Relaxed structures from a DFT study of Ta substituting for Al at the Σ5 (310)[001] symmetric tilt grain boundary in CsCl-type NiAl

They can include metastable forms and reference structures, such as a clean host or a free molecule. Learned potentials proposed many of the starting structures, and made any amorphous part.

A periodic cell (Al83Ni84Ta), relaxed in r2SCAN with the first 24 atoms held:
168
Lattice="8.5913 0 0 0 9.056 0 0 0 26.1439" pbc="T T T"
Ni 0 1.01 0
Ni 2.864 1.01 0
Ni 5.728 1.01 0
Al 1.432 5.395 0
Al 4.296 5.395 0
Al 7.159 5.395 0
Ni 0 7.196 1.179
Ni 2.864 7.196 1.179
Ni 5.728 7.196 1.179
Al 1.432 2.71 1.275
Al 4.296 2.71 1.275
Al 7.159 2.71 1.275
Al 1.432 0.002 1.853
Al 4.296 0.002 1.853
Al 7.159 0.002 1.853
Al 1.432 0.002 24.291
Al 4.296 0.002 24.291
Al 7.159 0.002 24.291
Al 1.432 2.71 24.869
Al 4.296 2.71 24.869
Al 7.159 2.71 24.869
Ni 0 7.196 24.965
Ni 2.864 7.196 24.965
Ni 5.728 7.196 24.965
Ni 0.001 4.57 2.005
Ni 2.863 4.57 2.005
Ni 5.728 4.57 2.01
Al 1.432 6.339 2.909
Al 4.295 6.339 2.91
Al 7.16 6.339 2.91
Ni -0.001 1.767 2.967
Ni 2.864 1.767 2.967
Ni 5.727 1.766 2.962
Ni 0.001 8.172 3.734
Ni 2.864 8.172 3.734
Ni 5.729 8.171 3.731
Al 1.433 3.618 3.848
Al 4.296 3.619 3.847
Al 7.16 3.619 3.847
Al 1.432 0.889 4.734
Al 4.298 0.886 4.732
Al 7.158 0.886 4.732
Ni 0.004 5.438 4.717
Ni 2.862 5.438 4.717
Ni 5.729 5.439 4.72
Al 1.433 7.263 5.581
Al 4.296 7.262 5.582
Al 7.161 7.262 5.582
Ni -0.001 2.692 5.673
Ni 2.867 2.692 5.672
Ni 5.729 2.689 5.67
Al 1.433 4.518 6.528
Al 4.297 4.523 6.523
Al 7.161 4.523 6.523
Ni 0.001 9.049 6.524
Ni 2.865 9.049 6.524
Ni 5.729 9.045 6.527
Ni 0.007 6.351 7.38
Ni 2.859 6.351 7.379
Ni 5.729 6.352 7.382
Al 1.433 1.782 7.475
Al 4.298 1.776 7.47
Al 7.16 1.776 7.47
Ni 2.875 3.606 8.335
Ni 5.729 3.607 8.328
Ni 8.583 3.606 8.334
Al 1.434 8.159 8.323
Al 4.295 8.151 8.324
Al 7.164 8.151 8.324
Al 1.434 5.425 9.212
Al 4.3 5.436 9.196
Al 7.159 5.436 9.196
Ni 2.87 0.869 9.323
Ni 5.729 0.864 9.326
Ni 8.588 0.868 9.325
Al 1.434 2.702 10.139
Al 4.307 2.697 10.138
Al 7.152 2.697 10.138
Ni 0.013 7.283 10.101
Ni 2.857 7.283 10.101
Ni 5.729 7.267 10.098
Ni 2.891 4.457 11.031
Ni 5.731 4.485 11.037
Ni 8.569 4.458 11.031
Al 1.434 9.044 11.212
Al 4.304 9.03 11.198
Al 7.155 9.03 11.198
Al 1.435 6.32 11.814
Al 4.288 6.33 11.792
Al 7.172 6.331 11.791
Ni 5.728 1.84 11.887
Ni 2.869 1.861 11.881
Ni 8.59 1.86 11.882
Al 4.324 3.642 13.073
Al 7.138 3.642 13.073
Ta 1.434 3.705 13.072
Ni 5.731 8.018 13.073
Ni 2.893 8.08 13.073
Ni 8.568 8.082 13.071
Ni 5.731 1.84 14.26
Ni 0 1.861 14.267
Ni 2.871 1.861 14.266
Al 1.436 6.319 14.333
Al 4.289 6.33 14.354
Al 7.174 6.332 14.355
Al 1.435 9.044 14.933
Al 4.306 9.03 14.948
Al 7.157 9.03 14.948
Ni 2.893 4.457 15.115
Ni 5.732 4.485 15.108
Ni 8.57 4.458 15.115
Al 1.436 2.702 16.008
Al 4.309 2.697 16.008
Al 7.154 2.697 16.009
Ni 0.014 7.282 16.047
Ni 2.858 7.282 16.046
Ni 5.731 7.267 16.049
Ni 2.872 0.868 16.822
Ni 5.731 0.864 16.821
Ni 8.59 0.868 16.822
Al 1.435 5.424 16.934
Al 4.301 5.436 16.949
Al 7.16 5.436 16.95
Ni 2.877 3.606 17.811
Ni 5.73 3.607 17.818
Ni 8.585 3.607 17.811
Al 1.435 8.159 17.823
Al 4.297 8.151 17.821
Al 7.165 8.151 17.821
Al 1.434 1.783 18.671
Al 4.299 1.777 18.675
Al 7.161 1.777 18.675
Ni 0.008 6.351 18.766
Ni 2.861 6.351 18.766
Ni 5.73 6.351 18.765
Al 1.434 4.518 19.616
Al 4.297 4.524 19.622
Al 7.162 4.523 19.622
Ni 0.002 9.049 19.621
Ni 2.866 9.049 19.621
Ni 5.73 9.045 19.619
Ni 0 2.693 20.472
Ni 2.868 2.693 20.472
Ni 5.729 2.691 20.475
Al 1.433 7.263 20.564
Al 4.296 7.262 20.563
Al 7.162 7.261 20.563
Al 1.433 0.89 21.411
Al 4.298 0.887 21.413
Al 7.159 0.888 21.413
Ni 0.005 5.438 21.427
Ni 2.861 5.438 21.427
Ni 5.729 5.438 21.424
Al 1.433 3.619 22.296
Al 4.297 3.619 22.297
Al 7.16 3.619 22.297
Ni 0.001 8.172 22.41
Ni 2.864 8.172 22.41
Ni 5.729 8.171 22.413
Ni 0 1.768 23.176
Ni 2.864 1.768 23.176
Ni 5.728 1.767 23.181
Al 1.432 6.339 23.235
Al 4.296 6.339 23.234
Al 7.16 6.339 23.234
Ni 0.001 4.57 24.14
Ni 2.863 4.57 24.139
Ni 5.728 4.571 24.135

A periodic cell (Al83Ni84Ta), relaxed in r2SCAN with the first 24 atoms held:
168
Lattice="8.5913 0 0 0 9.056 0 0 0 26.1439" pbc="T T T"
Ni 0 1.01 0
Ni 2.864 1.01 0
Ni 5.728 1.01 0
Al 1.432 5.395 0
Al 4.296 5.395 0
Al 7.159 5.395 0
Ni 0 7.196 1.179
Ni 2.864 7.196 1.179
Ni 5.728 7.196 1.179
Al 1.432 2.71 1.275
Al 4.296 2.71 1.275
Al 7.159 2.71 1.275
Al 1.432 0.002 1.853
Al 4.296 0.002 1.853
Al 7.159 0.002 1.853
Al 1.432 0.002 24.291
Al 4.296 0.002 24.291
Al 7.159 0.002 24.291
Al 1.432 2.71 24.869
Al 4.296 2.71 24.869
Al 7.159 2.71 24.869
Ni 0 7.196 24.965
Ni 2.864 7.196 24.965
Ni 5.728 7.196 24.965
Ni 0 4.575 2.008
Ni 2.864 4.574 2.008
Ni 5.728 4.573 2.005
Al 1.433 6.349 2.91
Al 4.297 6.348 2.91
Al 7.159 6.348 2.91
Ni 2.865 1.773 2.968
Ni 5.727 1.774 2.973
Ni 8.59 1.773 2.968
Ni 0 8.184 3.737
Ni 2.866 8.184 3.737
Ni 5.729 8.182 3.735
Al 1.433 3.63 3.849
Al 4.295 3.63 3.85
Al 7.161 3.63 3.85
Al 1.433 0.904 4.739
Al 4.297 0.903 4.743
Al 7.159 0.903 4.743
Ni 0.002 5.46 4.716
Ni 2.865 5.46 4.717
Ni 5.729 5.456 4.717
Al 1.433 7.284 5.587
Al 4.299 7.284 5.588
Al 7.159 7.284 5.588
Ni 0.005 2.71 5.679
Ni 2.862 2.71 5.679
Ni 5.73 2.715 5.68
Ni 0.005 0.009 6.534
Ni 2.862 0.009 6.534
Ni 5.729 0.012 6.546
Al 1.434 4.554 6.523
Al 4.294 4.556 6.519
Al 7.165 4.556 6.52
Ni 0.005 6.388 7.388
Ni 2.863 6.388 7.388
Ni 5.729 6.385 7.396
Al 1.434 1.804 7.496
Al 4.296 1.806 7.478
Al 7.164 1.806 7.479
Ni 0.003 3.66 8.322
Ni 2.865 3.659 8.322
Ni 5.73 3.669 8.309
Al 1.435 8.195 8.361
Al 4.292 8.188 8.351
Al 7.17 8.188 8.351
Al 1.435 5.471 9.219
Al 4.296 5.475 9.215
Al 7.165 5.475 9.215
Ni 5.729 0.898 9.333
Ni 0.003 0.896 9.385
Ni 2.867 0.897 9.384
Al 1.435 2.774 10.141
Al 4.316 2.759 10.099
Al 7.146 2.758 10.099
Ni 5.731 7.304 10.125
Ni 0.018 7.327 10.152
Ni 2.854 7.328 10.151
Ni 2.899 4.521 11.048
Ni 8.564 4.521 11.047
Ni 5.731 4.522 11.054
Al 4.333 0.032 11.278
Al 7.128 0.031 11.277
Ta 1.436 0.091 11.368
Al 1.436 6.309 11.82
Al 4.305 6.368 11.822
Al 7.158 6.368 11.822
Ni 2.944 1.976 11.867
Ni 5.731 1.956 11.867
Ni 8.518 1.976 11.867
Al 1.437 3.651 13.066
Al 4.313 3.689 13.105
Al 7.15 3.689 13.105
Ni 5.732 8.016 13.132
Ni 0.005 7.985 13.154
Ni 2.868 7.984 13.155
Ni 0.012 1.778 14.215
Ni 2.86 1.778 14.215
Ni 5.732 1.789 14.229
Al 1.436 6.288 14.386
Al 4.312 6.285 14.377
Al 7.152 6.285 14.377
Al 1.435 8.999 14.965
Al 4.306 9 14.976
Al 7.158 9.001 14.975
Ni 0.011 4.426 15.098
Ni 2.861 4.426 15.098
Ni 5.732 4.427 15.11
Al 1.435 2.651 15.976
Al 4.295 2.652 15.974
Al 7.168 2.652 15.974
Ni 2.875 7.236 16.067
Ni 5.731 7.231 16.08
Ni 8.588 7.236 16.067
Ni 0.002 0.84 16.821
Ni 2.868 0.84 16.821
Ni 5.731 0.841 16.833
Al 1.435 5.386 16.945
Al 4.297 5.384 16.945
Al 7.164 5.384 16.945
Ni 0.005 3.562 17.796
Ni 2.865 3.562 17.796
Ni 5.73 3.561 17.792
Al 1.435 8.126 17.826
Al 4.299 8.126 17.834
Al 7.162 8.126 17.834
Al 1.434 1.751 18.671
Al 4.296 1.752 18.673
Al 7.164 1.752 18.673
Ni 0.003 6.324 18.762
Ni 2.866 6.324 18.762
Ni 5.73 6.322 18.771
Al 1.434 4.492 19.61
Al 4.297 4.492 19.61
Al 7.162 4.492 19.61
Ni 0.004 9.026 19.627
Ni 2.864 9.026 19.627
Ni 5.73 9.027 19.632
Ni 0.003 2.671 20.472
Ni 2.864 2.671 20.472
Ni 5.729 2.672 20.468
Al 1.433 7.24 20.564
Al 4.296 7.241 20.564
Al 7.162 7.241 20.564
Al 1.433 0.873 21.416
Al 4.295 0.874 21.415
Al 7.162 0.874 21.415
Ni 0.002 5.418 21.419
Ni 2.864 5.418 21.419
Ni 5.729 5.418 21.418
Al 1.433 3.607 22.295
Al 4.296 3.607 22.294
Al 7.16 3.607 22.294
Ni 0.001 8.161 22.412
Ni 2.864 8.161 22.412
Ni 5.728 8.162 22.41
Ni 0 1.76 23.18
Ni 2.864 1.761 23.18
Ni 5.728 1.762 23.177
Al 1.432 6.33 23.233
Al 4.296 6.33 23.232
Al 7.16 6.33 23.232
Ni 0 4.566 24.137
Ni 2.865 4.565 24.137
Ni 5.727 4.566 24.134

A periodic cell (Al83Ni84Ta), relaxed in r2SCAN with the first 24 atoms held:
168
Lattice="8.5913 0 0 0 9.056 0 0 0 26.1439" pbc="T T T"
Ni 0 1.01 0
Ni 2.864 1.01 0
Ni 5.728 1.01 0
Al 1.432 5.395 0
Al 4.296 5.395 0
Al 7.159 5.395 0
Ni 0 7.196 1.179
Ni 2.864 7.196 1.179
Ni 5.728 7.196 1.179
Al 1.432 2.71 1.275
Al 4.296 2.71 1.275
Al 7.159 2.71 1.275
Al 1.432 0.002 1.853
Al 4.296 0.002 1.853
Al 7.159 0.002 1.853
Al 1.432 0.002 24.291
Al 4.296 0.002 24.291
Al 7.159 0.002 24.291
Al 1.432 2.71 24.869
Al 4.296 2.71 24.869
Al 7.159 2.71 24.869
Ni 0 7.196 24.965
Ni 2.864 7.196 24.965
Ni 5.728 7.196 24.965
Ni 0 4.568 2.005
Ni 2.864 4.568 2.005
Ni 5.728 4.568 2.009
Al 1.432 6.335 2.908
Al 4.295 6.335 2.909
Al 7.161 6.335 2.909
Ni -0.001 1.766 2.962
Ni 2.864 1.766 2.962
Ni 5.728 1.763 2.964
Ni 0.001 8.168 3.732
Ni 2.865 8.168 3.732
Ni 5.729 8.165 3.733
Al 1.433 3.613 3.847
Al 4.297 3.614 3.847
Al 7.16 3.614 3.846
Al 1.433 0.885 4.726
Al 4.297 0.882 4.727
Al 7.16 0.882 4.727
Ni 0.004 5.428 4.72
Ni 2.863 5.428 4.72
Ni 5.73 5.432 4.721
Al 1.434 7.253 5.577
Al 4.298 7.252 5.576
Al 7.161 7.253 5.577
Ni 2.868 2.679 5.664
Ni 5.73 2.683 5.671
Ni 8.59 2.68 5.665
Al 1.434 4.509 6.531
Al 4.297 4.513 6.523
Al 7.163 4.514 6.524
Ni 0.003 9.036 6.505
Ni 2.865 9.035 6.504
Ni 5.729 9.04 6.517
Ni 0.003 6.349 7.377
Ni 2.866 6.348 7.376
Ni 5.73 6.341 7.382
Al 1.435 1.764 7.472
Al 4.295 1.772 7.475
Al 7.164 1.772 7.475
Ni 5.73 3.609 8.327
Al 4.297 8.141 8.307
Al 7.164 8.142 8.307
Al 1.435 8.152 8.325
Ni 0.008 3.598 8.351
Ni 2.861 3.599 8.351
Al 1.435 5.439 9.215
Al 4.298 5.418 9.212
Al 7.163 5.418 9.211
Ni 5.73 0.849 9.314
Ni 2.885 0.852 9.352
Ni 8.576 0.852 9.351
Ni 2.88 7.272 10.095
Ni 5.731 7.262 10.076
Ni 8.583 7.27 10.094
Al 4.335 2.698 10.158
Al 7.126 2.699 10.158
Ta 1.435 2.685 10.259
Ni 2.916 4.496 11.089
Ni 5.731 4.49 11.071
Ni 8.547 4.496 11.089
Al 1.435 9.014 11.24
Al 4.319 9.018 11.201
Al 7.143 9.017 11.2
Al 1.436 6.343 11.796
Al 4.317 6.359 11.808
Al 7.147 6.359 11.808
Ni 5.731 1.823 11.913
Ni 2.956 1.801 11.958
Ni 8.505 1.801 11.958
Al 1.436 3.658 13.112
Al 4.314 3.67 13.095
Al 7.15 3.67 13.095
Ni 2.878 8.035 13.089
Ni 5.732 8.048 13.09
Ni 8.585 8.036 13.088
Ni 0.002 1.872 14.293
Ni 2.87 1.872 14.293
Ni 5.732 1.86 14.261
Al 1.436 6.341 14.353
Al 4.303 6.344 14.359
Al 7.162 6.344 14.359
Al 1.436 9.052 14.94
Al 4.298 9.054 14.943
Al 7.165 9.054 14.944
Ni 0 4.484 15.099
Ni 2.872 4.484 15.099
Ni 5.732 4.486 15.101
Al 1.436 2.719 16.018
Al 4.305 2.716 16.012
Al 7.158 2.716 16.012
Ni 0.004 7.284 16.047
Ni 2.868 7.284 16.046
Ni 5.732 7.286 16.055
Ni 0.003 0.879 16.826
Ni 2.867 0.879 16.825
Ni 5.731 0.88 16.822
Al 1.435 5.437 16.937
Al 4.298 5.438 16.939
Al 7.164 5.438 16.939
Ni 0.002 3.618 17.815
Ni 2.868 3.618 17.815
Ni 5.731 3.622 17.816
Al 1.435 8.162 17.818
Al 4.297 8.163 17.82
Al 7.164 8.163 17.82
Al 1.435 1.789 18.675
Al 4.3 1.788 18.674
Al 7.161 1.788 18.674
Ni 0.003 6.359 18.762
Ni 2.865 6.359 18.762
Ni 5.73 6.359 18.764
Ni 0.002 -0.001 19.616
Ni 2.866 -0.001 19.616
Al 1.434 4.53 19.619
Al 4.297 4.531 19.62
Al 7.162 4.531 19.62
Ni 5.73 9.054 19.616
Ni 0.001 2.7 20.472
Ni 2.866 2.7 20.472
Ni 5.729 2.7 20.475
Al 1.434 7.268 20.562
Al 4.297 7.268 20.562
Al 7.162 7.268 20.562
Al 1.433 0.893 21.411
Al 4.297 0.892 21.411
Al 7.16 0.892 21.411
Ni 0.002 5.443 21.426
Ni 2.864 5.443 21.426
Ni 5.729 5.443 21.425
Al 1.433 3.623 22.297
Al 4.296 3.623 22.298
Al 7.161 3.623 22.298
Ni 0.001 8.175 22.411
Ni 2.864 8.175 22.41
Ni 5.728 8.175 22.411
Ni 0 1.77 23.177
Ni 2.864 1.77 23.176
Ni 5.728 1.77 23.178
Al 1.432 6.341 23.234
Al 4.295 6.342 23.234
Al 7.16 6.342 23.233
Ni 0 4.572 24.141
Ni 2.864 4.572 24.14
Ni 5.728 4.572 24.136

A periodic cell (Al83Ni84Ta), relaxed in r2SCAN with the first 24 atoms held:
168
Lattice="8.5913 0 0 0 9.056 0 0 0 26.1439" pbc="T T T"
Ni 0 1.01 0
Ni 2.864 1.01 0
Ni 5.728 1.01 0
Al 1.432 5.395 0
Al 4.296 5.395 0
Al 7.159 5.395 0
Ni 0 7.196 1.179
Ni 2.864 7.196 1.179
Ni 5.728 7.196 1.179
Al 1.432 2.71 1.275
Al 4.296 2.71 1.275
Al 7.159 2.71 1.275
Al 1.432 0.002 1.853
Al 4.296 0.002 1.853
Al 7.159 0.002 1.853
Al 1.432 0.002 24.291
Al 4.296 0.002 24.291
Al 7.159 0.002 24.291
Al 1.432 2.71 24.869
Al 4.296 2.71 24.869
Al 7.159 2.71 24.869
Ni 0 7.196 24.965
Ni 2.864 7.196 24.965
Ni 5.728 7.196 24.965
Ni -0.001 4.567 2.006
Ni 2.865 4.567 2.006
Ni 5.728 4.567 2.004
Al 1.432 6.332 2.907
Al 4.297 6.331 2.909
Al 7.159 6.331 2.909
Ni 0 1.762 2.966
Ni 2.864 1.761 2.965
Ni 5.728 1.759 2.961
Ni 0.001 8.16 3.73
Ni 2.865 8.16 3.73
Ni 5.729 8.16 3.733
Al 1.433 3.609 3.844
Al 4.298 3.609 3.843
Al 7.159 3.609 3.844
Al 1.433 0.872 4.726
Al 4.297 0.872 4.726
Al 7.159 0.872 4.726
Ni 0.002 5.421 4.715
Ni 2.865 5.421 4.715
Ni 5.729 5.422 4.722
Al 1.434 7.24 5.574
Al 4.297 7.242 5.579
Al 7.161 7.242 5.578
Ni 0.001 2.672 5.659
Ni 2.866 2.672 5.66
Ni 5.729 2.674 5.663
Al 1.433 4.493 6.527
Al 4.293 4.497 6.522
Al 7.165 4.498 6.522
Ni 0.003 9.025 6.513
Ni 2.865 9.025 6.513
Ni 5.729 9.026 6.518
Ni 0.006 6.323 7.374
Ni 2.862 6.322 7.374
Ni 5.729 6.324 7.38
Al 1.434 1.761 7.463
Al 4.297 1.753 7.457
Al 7.162 1.753 7.458
Ni 2.874 3.57 8.336
Ni 5.73 3.578 8.324
Ni 8.586 3.57 8.336
Al 1.435 8.131 8.303
Al 4.292 8.124 8.313
Al 7.169 8.124 8.313
Al 1.435 5.376 9.201
Al 4.293 5.399 9.201
Al 7.168 5.399 9.201
Ni 0.003 0.846 9.305
Ni 2.866 0.846 9.306
Ni 5.73 0.833 9.304
Al 4.311 2.654 10.129
Al 7.15 2.654 10.128
Ni 0.057 7.24 10.101
Ni 2.815 7.239 10.102
Ni 5.731 7.238 10.065
Al 1.435 2.661 10.159
Ni 5.731 4.435 11.033
Ni 2.896 4.426 11.064
Ni 8.566 4.425 11.066
Al 1.435 9.035 11.195
Al 4.309 9.003 11.169
Al 7.153 9.003 11.169
Al 4.327 6.325 11.781
Al 7.136 6.325 11.781
Ni 2.907 1.792 11.885
Ni 5.731 1.815 11.889
Ni 8.553 1.792 11.885
Ta 1.435 6.222 11.966
Al 1.436 3.527 13.049
Al 4.302 3.651 13.054
Al 7.162 3.651 13.054
Ni 0.001 8.1 13.064
Ni 2.871 8.1 13.062
Ni 5.731 8.06 13.08
Ni 2.892 1.856 14.252
Ni 5.732 1.873 14.255
Ni 8.572 1.855 14.252
Al 4.261 6.393 14.337
Al 7.203 6.392 14.337
Al 1.437 6.456 14.52
Al 1.437 0.039 14.969
Al 4.305 0.014 14.959
Al 7.158 0.014 14.96
Ni 0.021 4.499 15.003
Ni 2.851 4.499 15.003
Ni 5.732 4.531 15.042
Al 1.436 2.735 15.976
Al 4.297 2.756 15.979
Al 7.166 2.756 15.979
Ni 5.732 7.296 16.04
Ni 2.904 7.328 16.137
Ni 8.559 7.328 16.136
Ni 2.878 0.919 16.834
Ni 5.731 0.921 16.814
Ni 8.583 0.918 16.834
Al 4.292 5.442 16.912
Al 7.17 5.441 16.912
Al 1.435 5.44 16.953
Ni 0.005 3.62 17.805
Ni 2.865 3.62 17.805
Ni 5.731 3.638 17.792
Al 1.435 8.193 17.847
Al 4.322 8.196 17.845
Al 7.139 8.196 17.845
Al 1.434 1.808 18.676
Al 4.304 1.813 18.677
Al 7.157 1.813 18.677
Ni 5.73 6.362 18.749
Ni 2.878 6.371 18.761
Ni 8.582 6.371 18.761
Ni 2.871 0.023 19.629
Ni 5.729 0.021 19.641
Ni 8.588 0.023 19.628
Al 1.434 4.538 19.612
Al 4.297 4.536 19.609
Al 7.162 4.536 19.609
Ni 0.003 2.708 20.484
Ni 2.865 2.708 20.485
Ni 5.729 2.716 20.48
Al 1.433 7.279 20.558
Al 4.301 7.277 20.562
Al 7.158 7.277 20.562
Al 1.433 0.901 21.417
Al 4.298 0.905 21.421
Al 7.16 0.905 21.421
Ni 5.729 5.446 21.42
Ni 2.867 5.451 21.413
Ni 8.59 5.451 21.413
Al 1.433 3.634 22.298
Al 4.297 3.632 22.299
Al 7.16 3.632 22.299
Ni 0.001 8.182 22.411
Ni 2.864 8.182 22.411
Ni 5.728 8.179 22.411
Ni 0.002 1.777 23.179
Ni 2.863 1.778 23.178
Ni 5.728 1.777 23.184
Al 1.432 6.346 23.229
Al 4.296 6.345 23.231
Al 7.16 6.345 23.231
Ni 0.001 4.575 24.137
Ni 2.864 4.575 24.137
Ni 5.728 4.575 24.144

A slab (Al83Ni84Ta, net moment 1.6 μB), relaxed in r2SCAN with the first 24 atoms held:
168
Lattice="8.5913 0 0 0 9.056 0 0 0 38.56" pbc="T T F"
Al 1.433 8.987 15.665
Al 4.297 8.987 15.665
Al 7.16 8.987 15.665
Al 1.433 2.622 16.239
Al 4.297 2.622 16.239
Al 7.16 2.622 16.239
Ni 0.001 7.125 16.329
Ni 2.865 7.125 16.329
Ni 5.728 7.125 16.329
Ni 0.001 0.925 17.533
Ni 2.865 0.925 17.533
Ni 5.728 0.925 17.533
Al 1.433 5.325 17.505
Al 4.297 5.325 17.505
Al 7.16 5.325 17.505
Ni 0.001 7.131 18.692
Ni 2.865 7.131 18.692
Ni 5.728 7.131 18.692
Al 1.433 2.632 18.786
Al 4.297 2.632 18.786
Al 7.16 2.632 18.786
Al 1.433 8.985 19.389
Al 4.297 8.985 19.389
Al 7.16 8.985 19.389
Ni 2.951 4.527 6.498
Ni 8.509 4.527 6.497
Al 1.435 8.87 6.494
Al 4.322 8.903 6.478
Al 7.139 8.903 6.478
Ni 5.728 4.554 6.595
Al 1.434 2.686 7.166
Al 4.329 2.716 7.269
Al 7.13 2.717 7.27
Ni 2.887 7.205 7.36
Ni 5.731 7.196 7.389
Ni 8.574 7.206 7.362
Ni 2.885 0.904 8.132
Ni 8.575 0.904 8.132
Ni 5.731 0.871 8.178
Ta 1.434 5.348 8.154
Al 4.32 5.387 8.294
Al 7.14 5.387 8.292
Ni 0.008 3.499 9.191
Ni 2.861 3.5 9.191
Ni 5.73 3.512 9.23
Al 1.435 8.105 9.156
Al 4.295 8.081 9.17
Al 7.166 8.081 9.171
Al 1.435 1.699 10.024
Al 4.298 1.695 10.041
Al 7.162 1.695 10.041
Ni 0.013 6.272 10.113
Ni 2.855 6.272 10.115
Ni 5.73 6.281 10.144
Al 1.434 4.434 10.981
Al 4.29 4.444 10.977
Al 7.17 4.443 10.976
Ni 0.005 8.964 11.002
Ni 2.863 8.963 11.002
Ni 5.729 8.959 10.996
Ni 0 2.603 11.859
Ni 2.868 2.603 11.859
Ni 5.73 2.61 11.853
Al 1.433 7.172 11.922
Al 4.296 7.177 11.93
Al 7.163 7.177 11.93
Al 1.434 0.806 12.783
Al 4.298 0.805 12.783
Al 7.16 0.805 12.783
Ni -0.001 5.353 12.797
Ni 2.867 5.353 12.797
Ni 5.73 5.351 12.791
Al 1.434 3.543 13.667
Al 4.296 3.543 13.668
Al 7.163 3.543 13.668
Ni 0.004 8.091 13.772
Ni 2.864 8.091 13.772
Ni 5.729 8.096 13.768
Ni 0 1.693 14.536
Ni 2.866 1.693 14.535
Ni 5.729 1.696 14.533
Al 1.433 6.257 14.604
Al 4.299 6.259 14.603
Al 7.159 6.259 14.604
Ni 0 4.489 15.508
Ni 2.866 4.489 15.508
Ni 5.729 4.486 15.507
Ni 0.001 4.506 19.5
Ni 2.865 4.506 19.5
Ni 5.729 4.506 19.497
Al 1.433 6.27 20.427
Al 4.297 6.27 20.427
Al 7.161 6.271 20.427
Ni 0.001 1.699 20.488
Ni 2.865 1.699 20.488
Ni 5.728 1.699 20.488
Al 1.434 3.563 21.346
Al 4.297 3.563 21.346
Al 7.161 3.563 21.346
Ni 0.002 8.091 21.275
Ni 2.865 8.091 21.275
Ni 5.729 8.091 21.274
Ni 0.002 5.371 22.235
Ni 2.866 5.371 22.235
Ni 5.73 5.371 22.235
Al 1.433 0.814 22.254
Al 4.297 0.814 22.254
Al 7.161 0.814 22.254
Ni 0.002 2.644 23.15
Ni 2.866 2.644 23.15
Ni 5.73 2.644 23.149
Al 1.434 7.18 23.131
Al 4.298 7.18 23.13
Al 7.162 7.18 23.13
Al 1.434 4.463 24.048
Al 4.298 4.463 24.049
Al 7.162 4.463 24.049
Ni 0.003 8.975 24.059
Ni 2.866 8.975 24.059
Ni 5.73 8.974 24.059
Al 1.435 1.743 24.945
Al 4.299 1.743 24.945
Al 7.162 1.743 24.945
Ni 0.003 6.265 24.961
Ni 2.867 6.265 24.961
Ni 5.73 6.265 24.962
Ni 0.003 3.556 25.851
Ni 2.867 3.556 25.851
Ni 5.731 3.556 25.85
Al 1.435 8.072 25.861
Al 4.299 8.072 25.861
Al 7.163 8.072 25.861
Ni 0.003 0.859 26.746
Ni 2.867 0.859 26.746
Ni 5.731 0.859 26.746
Al 1.435 5.347 26.796
Al 4.299 5.347 26.796
Al 7.163 5.347 26.796
Al 1.436 2.677 27.666
Al 4.3 2.677 27.666
Al 7.163 2.677 27.666
Ni 0.004 7.143 27.661
Ni 2.868 7.143 27.661
Ni 5.731 7.143 27.661
Al 1.436 8.982 28.52
Al 4.3 8.982 28.52
Al 7.163 8.982 28.52
Ni 0.004 4.466 28.676
Ni 2.868 4.466 28.676
Ni 5.731 4.467 28.676
Ni 0.004 1.724 29.398
Ni 2.868 1.724 29.398
Ni 5.731 1.724 29.398
Al 1.436 6.288 29.569
Al 4.3 6.288 29.569
Al 7.163 6.288 29.569
Ni 0.004 8.128 30.23
Ni 2.868 8.128 30.23
Ni 5.731 8.128 30.23
Al 1.436 3.506 30.442
Al 4.3 3.506 30.442
Al 7.163 3.506 30.442
Al 1.436 0.707 31.291
Al 4.3 0.707 31.291
Al 7.164 0.706 31.291
Ni 0.004 2.457 32.029
Ni 2.868 2.457 32.029
Ni 5.732 2.457 32.029
